Relaxed surfaces of Cu2GeTe3 (Imm2)

Miller indices refer to the conventional cell with roughly a = 4.3 Å, b = 12.6 Å, c = 5.9 Å. A slab's termination, or an adsorbate's site, needn't be the most stable one. Unless it was free, the lattice is the bulk crystal's, which may come from another functional.

A (010) slab with O added as an adsorbate (Cu8Ge4OTe12), relaxed in RPBE with the first 12 atoms held:
25
Lattice="4.4079 6.0464 0 -4.4079 6.0464 0 0 0 25.2" pbc="T T F"
Te 0 1.575 5.818
Te 0 7.621 5.818
Cu -2.204 8.737 6.459
Cu 2.204 8.737 6.459
Ge 0 0.243 8.089
Te -2.204 4.616 8.136
Te 2.204 4.616 8.136
Ge 0 6.289 8.089
Cu -2.204 3.114 10.29
Cu 2.204 3.114 10.29
Te 0 1.711 10.35
Te 0 7.757 10.35
Cu -0.012 12.056 12.241
Te -2.199 4.698 12.352
Cu -0.029 6.157 12.415
Te 2.151 4.707 12.503
Te -0.362 1.247 14.473
Ge -2.316 3.179 14.567
Te -0.077 7.625 14.631
Ge 2.355 3.497 14.96
O 0.892 2.514 15.407
Cu 0.063 5.748 16.389
Cu 0.002 11.632 16.374
Te -2.151 4.497 16.844
Te 2.22 4.704 17.315

A (010) slab with O added as an adsorbate (Cu8Ge4OTe12), relaxed in RPBE with the first 12 atoms held:
25
Lattice="4.4079 6.0464 0 -4.4079 6.0464 0 0 0 25.2" pbc="T T F"
Te 0 1.575 5.818
Te 0 7.621 5.818
Cu -2.204 8.737 6.459
Cu 2.204 8.737 6.459
Ge 0 0.243 8.089
Te -2.204 4.616 8.136
Te 2.204 4.616 8.136
Ge 0 6.289 8.089
Cu -2.204 3.114 10.29
Cu 2.204 3.114 10.29
Te 0 1.711 10.35
Te 0 7.757 10.35
Cu 0.009 0.055 12.355
Te -2.202 4.716 12.352
Te 2.211 4.733 12.383
Cu 0.001 6.112 12.39
Te 0.059 1.588 14.514
Te -0.021 7.608 14.549
Ge -2.198 3.222 14.6
Ge 2.197 3.304 14.693
Cu -0.141 5.715 16.221
Cu -4.224 6.044 16.454
Te -2.27 4.499 16.906
Te 1.781 4.402 17.217
O 3.132 5.703 17.639
